Crystal record: CaMnBiBr (Pmm2)

CaMnBiBr was derived from CaTiAsI (Pmm2; itself a randomly generated crystal) by replacing I by Br, then replacing Ti by Mn, then replacing As by Bi.

The DFT code relaxed the cell in PBEsol, with the DFT code's soft PAW datasets, plane waves to 420 eV, Gaussian smearing of 0.1 eV. That geometry also served for r2SCAN. A copy was also relaxed with the machine-learned potential MACE-MPA-0.

Computing times, on virtual CPUs of a shared Intel Xeon (Granite Rapids) server
Method | k-points | One run
PBEsol | 7×8×8 | 2.1 min on 1 CPU
r2SCAN | 7×8×8 | 2.9 min on 2 CPUs
HSE06 | 4×5×5 | 2.8 min on 4 CPUs
MACE-MPA-0 | n/a | under 1 s on 1 CPU
One run is the wall time to compute the 4-atom cell from scratch, at fixed geometry with those k-points, plus any analysis of its bands, orbitals and charges, which differs between methods.

The density of states is a broadened average over interpolated bands, and can be 20% or more from the value at the Fermi level itself. The orbitals' densities at the program's own Fermi level add up to more than the PBEsol density of states. Two such values in three are over 10% too low, and some by half. The formation energy's elemental references include the Br2 molecule and antiferromagnetic fcc Mn. The Fermi velocity is from interpolated bands, which at times puts it 10 to 20% too low. Bulk CaMnBiBr was computed with parallel spins. At its relaxed geometry under PBEsol, the lower of two antiparallel starts ends about 65 meV per magnetic atom lower, so the moment, gap and stability given are not the ground state's.

The crystal is orthorhombic, Pmm2 (No. 25), with a = 4.497 Å, b = 5.506 Å, c = 4.610 Å. Its sites are Ca 1d (1/2, 1/2, 0.099); Mn 1a (0, 0, 0.439); Bi 1b (0, 1/2, 0.600); Br 1c (1/2, 0, 0.098).

At 0 K, MACE-MPA-0 finds a vibration that is very soft or unstable.

Property | Method and value
Formation energy (eV/atom) | PBEsol gives −0.475, MACE-MPA-0 gives −0.582
Spin moment per atom (μB) | PBEsol gives 1.23, r2SCAN gives 1.25
Volume per atom (Å³) | PBEsol gives 28.54, MACE-MPA-0 gives 30.09
Bulk modulus (GPa) | MACE-MPA-0 gives 31
Density of states at E_F (states/eV per atom) | PBEsol gives 0.26, r2SCAN gives 0.05
Mean Fermi velocity (10⁵ m/s) | PBEsol gives 1.8

It has no band gap in PBEsol, and the states at the Fermi level are mainly Mn d.